Relaxed structures: I-42m Zr3GeO8(101) on P-4m2 Ga2AsP(100) [zincblende (110)]

3 cells of Zr3GeO8(101) on 4 of Ga2AsP(100), with [13-1] along [021]; the film is strained by +4.1% and −4.0% in the plane and +0.4% along its normal. The learned potential PET-MAD placed the film on the substrate, for up to three pairs of terminations. DFT then relaxed up to 6 Å on each side of the interface, with the rest of the substrate held and the rest of the film rigid, and the same atoms of each slab alone.

The interface (24 As, 48 Ga, 12 Ge, 96 O, 24 P and 36 Zr atoms), relaxed in r2SCAN+rVV10:
240
Lattice="7.8245 5.5611 0 -7.8245 5.5611 0 0 0 56" pbc="T T F"
As 0 0.17 7.282
As -3.912 5.731 7.282
As 0 5.731 7.282
As 3.912 5.731 7.282
Ga -5.869 4.547 8.018
Ga -1.956 4.547 8.018
Ga 1.956 4.547 8.018
Ga 5.868 4.547 8.018
Ga 0.007 1.435 9.404
Ga -3.906 6.996 9.404
Ga 0.007 6.996 9.404
Ga 3.919 6.996 9.404
P -1.951 2.784 9.551
P 1.961 2.784 9.551
P -1.951 8.345 9.551
P 1.962 8.345 9.551
As 0.004 0.038 11.444
As -3.908 5.599 11.444
As 0.004 5.599 11.444
As 3.916 5.599 11.444
Ga -1.952 4.15 11.502
Ga 1.96 4.15 11.502
Ga -1.952 9.711 11.502
Ga 1.96 9.711 11.502
Ga 0 1.439 13.429
P -1.956 2.781 13.429
P 1.956 2.781 13.429
Ga -3.912 7 13.429
Ga 0 7 13.429
Ga 3.912 7 13.429
P -1.956 8.342 13.429
P 1.956 8.342 13.429
As 0 0 15.385
Ga -1.956 4.122 15.385
Ga 1.956 4.122 15.385
As -3.912 5.561 15.385
As 0 5.561 15.385
As 3.912 5.561 15.385
Ga -1.956 9.683 15.385
Ga 1.956 9.683 15.385
Ga 0 1.439 17.341
P -1.956 2.781 17.341
P 1.956 2.781 17.341
Ga -3.912 7 17.341
Ga 0 7 17.341
Ga 3.912 7 17.341
P -1.956 8.342 17.341
P 1.956 8.342 17.341
As 0 0 19.297
Ga -1.956 4.122 19.297
Ga 1.956 4.122 19.297
As -3.912 5.561 19.297
As 0 5.561 19.297
As 3.912 5.561 19.297
Ga -1.956 9.683 19.297
Ga 1.956 9.683 19.297
Ga 0 1.439 21.254
P -1.956 2.781 21.254
P 1.956 2.781 21.254
Ga -3.912 7 21.254
Ga 0 7 21.254
Ga 3.912 7 21.254
P -1.956 8.342 21.254
P 1.956 8.342 21.254
As 0 0 23.21
Ga -1.956 4.122 23.21
Ga 1.956 4.122 23.21
As -3.912 5.561 23.21
As 0 5.561 23.21
As 3.912 5.561 23.21
Ga -1.956 9.683 23.21
Ga 1.956 9.683 23.21
P -1.977 2.736 25.101
P 1.977 2.765 25.143
P 1.953 8.332 25.14
Ga 0.003 1.456 25.172
Ga -3.886 6.998 25.184
Ga -0.007 6.985 25.166
Ga 3.895 6.957 25.219
P -1.948 8.369 25.176
Ga -2.019 4.042 27.034
Ga -5.923 4.236 26.983
Ga 2.064 4.037 27.129
As 0.014 5.374 27.063
As -3.878 5.53 27.144
Ga -1.923 9.747 27.125
As -0.006 0.096 27.176
As 3.891 5.582 27.263
Ga -0.068 7.232 28.489
P -2.054 2.694 28.924
P 1.776 8.539 28.921
Ga -3.662 7.048 29.019
Ga 0.034 1.599 29.142
P 2.13 2.715 29.061
P -1.839 8.506 29.104
Ga 3.628 7.158 29.18
O 2.81 6.896 30.888
O -0.281 1.533 31.024
O -3.488 6.894 30.966
O -1.214 5.147 31.442
Zr 0.731 8.838 31.418
Zr 3.169 3.17 31.544
Zr -1.879 3.268 31.471
O -3.641 4.068 31.672
O -6.086 5.03 31.765
O -0.702 10.121 31.848
O 1.666 4.392 31.853
O 4.367 4.834 31.87
Ge -2.185 6.444 32.132
Ge 0.64 0.733 32.323
Ge 3.458 6.267 32.383
O -0.883 7.647 32.49
O 1.893 1.998 32.842
O 4.677 7.474 32.911
O 1.778 8.306 33.041
O -3.395 8.277 33.134
O -0.791 2.959 33.156
Zr -1.818 9.566 33.411
Zr -4.39 4.008 33.476
Zr 0.86 4.035 33.603
O -3.003 5.879 33.629
O 2.431 5.98 33.827
O -0.226 0.519 33.863
O -0.268 5.571 34.346
O -5.472 5.449 34.445
O 5.048 5.445 34.478
Zr -1.794 1.772 34.678
Zr -4.421 7.257 34.681
Zr 0.85 7.307 34.697
O -0.239 9.132 34.739
O -2.859 3.618 34.849
O 2.405 3.571 34.852
O -0.314 3.22 35.594
O -2.957 8.706 35.604
O 2.267 8.71 35.582
Zr -7.013 5.065 35.765
Zr -1.737 5.074 35.769
Zr 3.497 5.055 35.778
O -3.416 6.218 36.245
O -0.82 0.703 36.294
O 1.831 1.474 36.323
O 1.774 6.219 36.26
O 4.445 7.044 36.317
O -0.75 7.051 36.33
Ge 0.745 2.732 36.934
Ge -1.863 8.293 36.934
Ge 3.353 8.293 36.934
O -3.389 4.006 37.532
O 1.828 4.006 37.532
O -0.78 9.568 37.532
O -6.059 4.805 37.603
O -0.843 4.805 37.603
O 4.374 4.805 37.603
Zr -4.386 5.985 38.077
Zr 0.83 5.985 38.077
Zr 6.046 5.985 38.077
O -0.313 2.343 38.314
O -2.921 7.904 38.314
O 2.296 7.904 38.314
O 2.374 1.922 38.992
O -0.234 7.483 38.992
O 4.982 7.483 38.992
Zr -1.831 3.77 39.203
Zr 3.385 3.77 39.203
Zr 0.777 9.331 39.203
O -2.842 5.619 39.409
O 2.375 5.619 39.409
O 7.591 5.619 39.409
O -5.53 5.199 40.093
O -0.314 5.199 40.093
O 4.903 5.199 40.093
Zr 0.83 1.555 40.327
Zr -1.778 7.116 40.327
Zr 3.438 7.116 40.327
O -0.844 2.738 40.803
O -3.452 8.299 40.803
O 1.764 8.299 40.803
O -3.394 3.532 40.867
O 1.822 3.532 40.867
O -0.786 9.093 40.867
Ge -4.471 4.808 41.471
Ge 0.745 4.808 41.471
Ge 5.961 4.808 41.471
O 1.766 1.32 42.141
O -3.389 6.083 42.069
O 1.828 6.083 42.069
O 7.044 6.083 42.069
O -0.843 6.881 42.141
O 4.374 6.881 42.141
Zr -1.778 2.5 42.614
Zr 3.438 2.5 42.614
Zr 0.83 8.061 42.614
O -5.529 4.419 42.851
O -0.313 4.419 42.851
O 4.904 4.419 42.851
O -2.85 3.977 43.531
O 2.366 3.977 43.531
O -0.242 9.539 43.531
Zr -7.067 5.824 43.733
Zr -1.851 5.824 43.733
Zr 3.365 5.824 43.733
O -0.24 2.117 43.908
O -2.848 7.678 43.908
O 2.369 7.678 43.908
O 2.207 1.704 44.659
O -0.401 7.266 44.659
O 4.815 7.266 44.659
Zr -4.379 3.594 44.867
Zr 0.838 3.594 44.867
Zr -1.77 9.155 44.867
O -6.055 4.755 45.366
O -0.839 4.755 45.366
O 4.377 4.755 45.366
O -3.442 5.55 45.371
O 1.774 5.55 45.371
O 6.99 5.55 45.371
Ge -4.615 6.705 46.001
Ge 0.601 6.705 46.001
Ge 5.818 6.705 46.001
O -0.838 2.428 46.459
O -3.446 7.989 46.459
O 1.771 7.989 46.459
O -3.513 3.403 46.818
O 1.704 3.403 46.818
O -0.904 8.964 46.818
Zr -1.739 4.55 47.274
Zr 3.477 4.55 47.274
Zr 0.869 10.111 47.274
O -5.694 6.384 47.353
O -0.477 6.384 47.353
O 4.739 6.384 47.353
Zr 0.45 2.196 48.001
Zr -2.158 7.757 48.001
Zr 3.059 7.757 48.001
O -0.176 0.368 48.303
O -2.784 5.929 48.303
O 2.432 5.929 48.303
O -0.707 3.644 48.724
O 4.509 3.644 48.724
O 1.901 9.206 48.724

The strained slab of I-42m Zr3GeO8(101) alone (12 Ge, 96 O and 36 Zr atoms), relaxed in r2SCAN+rVV10:
144
Lattice="7.8245 5.5611 0 -7.8245 5.5611 0 0 0 32" pbc="T T F"
O -0.414 1.672 7.136
O -3.022 7.232 7.136
O 2.195 7.233 7.135
Zr -1.783 3.148 7.679
Zr 3.433 3.148 7.678
O -6.274 5.044 7.686
O -1.057 5.044 7.687
O 4.159 5.044 7.686
Zr 0.825 8.71 7.678
O -3.534 4.188 7.795
O 1.681 4.186 7.794
O -0.927 9.748 7.794
Ge 0.609 0.844 8.304
Ge -1.999 6.405 8.304
Ge 3.217 6.405 8.303
O 1.932 1.954 8.926
O -0.676 7.516 8.926
O 4.54 7.516 8.925
O -0.85 2.983 9.377
O -3.458 8.545 9.377
O 1.759 8.545 9.377
Zr -4.291 4.075 9.586
Zr 0.925 4.075 9.585
Zr -1.683 9.636 9.586
O -0.362 0.425 9.772
O -2.969 5.987 9.773
O 2.246 5.987 9.772
O -5.459 5.473 10.566
O -0.243 5.473 10.566
O 4.973 5.473 10.566
Zr -1.811 1.727 10.844
Zr -4.42 7.288 10.844
Zr 0.796 7.288 10.844
O -2.871 3.594 10.986
O 2.345 3.594 10.986
O -0.263 9.155 10.986
O -0.375 3.143 11.806
O -2.983 8.704 11.805
O 2.233 8.704 11.805
Zr -6.927 5.029 11.936
Zr -1.711 5.029 11.936
Zr 3.505 5.029 11.936
O -0.811 0.634 12.395
O -3.419 6.195 12.396
O 1.797 6.195 12.395
O 1.857 1.466 12.48
O -0.751 7.027 12.48
O 4.465 7.027 12.481
Ge 0.765 2.718 13.095
Ge -1.843 8.279 13.095
Ge 3.373 8.279 13.095
O -3.369 3.993 13.693
O 1.848 3.993 13.693
O -0.76 9.554 13.693
O -6.039 4.791 13.764
O -0.823 4.791 13.764
O 4.394 4.791 13.764
Zr -4.367 5.971 14.238
Zr 0.85 5.971 14.238
Zr 6.066 5.971 14.238
O -0.293 2.329 14.475
O -2.901 7.89 14.475
O 2.315 7.89 14.475
O 2.394 1.908 15.153
O -0.214 7.469 15.153
O 5.002 7.469 15.153
Zr -1.811 3.756 15.363
Zr 3.405 3.756 15.363
Zr 0.797 9.317 15.363
O -2.822 5.604 15.57
O 2.395 5.604 15.57
O 7.611 5.604 15.57
O -5.51 5.185 16.253
O -0.294 5.185 16.253
O 4.923 5.185 16.253
Zr 0.85 1.541 16.488
Zr -1.758 7.102 16.488
Zr 3.458 7.102 16.488
O -0.824 2.724 16.963
O -3.374 3.518 17.028
O 1.842 3.518 17.028
O -3.432 8.285 16.963
O 1.784 8.285 16.963
O -0.766 9.079 17.028
Ge -4.451 4.794 17.632
Ge 0.765 4.794 17.632
Ge 5.981 4.794 17.632
O -3.369 6.069 18.23
O 1.848 6.069 18.23
O 7.064 6.069 18.23
O 1.786 1.306 18.301
O -0.823 6.867 18.301
O 4.394 6.867 18.301
Zr -1.758 2.486 18.775
Zr 3.458 2.486 18.775
Zr 0.85 8.047 18.775
O -5.509 4.405 19.012
O -0.293 4.405 19.012
O 4.924 4.405 19.012
O -2.83 3.963 19.691
O 2.386 3.963 19.691
O -0.222 9.524 19.691
Zr -7.047 5.81 19.894
Zr -1.831 5.81 19.894
Zr 3.385 5.81 19.894
O -0.22 2.103 20.069
O -2.828 7.664 20.069
O 2.389 7.664 20.069
O 2.227 1.69 20.819
O -0.382 7.252 20.819
O 4.835 7.252 20.819
Zr -4.359 3.58 21.028
Zr 0.858 3.58 21.028
Zr -1.751 9.141 21.028
O -6.035 4.741 21.527
O -0.819 4.741 21.527
O 4.397 4.741 21.527
O -3.422 5.536 21.532
O 1.794 5.536 21.532
O 7.01 5.536 21.532
Ge -4.595 6.691 22.162
Ge 0.621 6.691 22.162
Ge 5.838 6.691 22.162
O -0.818 2.414 22.62
O -3.426 7.975 22.62
O 1.791 7.975 22.62
O -3.493 3.389 22.978
O 1.724 3.389 22.978
O -0.885 8.95 22.978
Zr -1.719 4.536 23.435
Zr 3.497 4.536 23.435
Zr 0.889 10.097 23.435
O -5.674 6.37 23.514
O -0.457 6.37 23.514
O 4.759 6.37 23.514
Zr 0.47 2.182 24.162
Zr -2.138 7.743 24.162
Zr 3.079 7.743 24.162
O -0.156 0.354 24.464
O -2.765 5.915 24.464
O 2.452 5.915 24.464
O -0.688 3.631 24.885
O 4.529 3.631 24.885
O 1.921 9.192 24.885
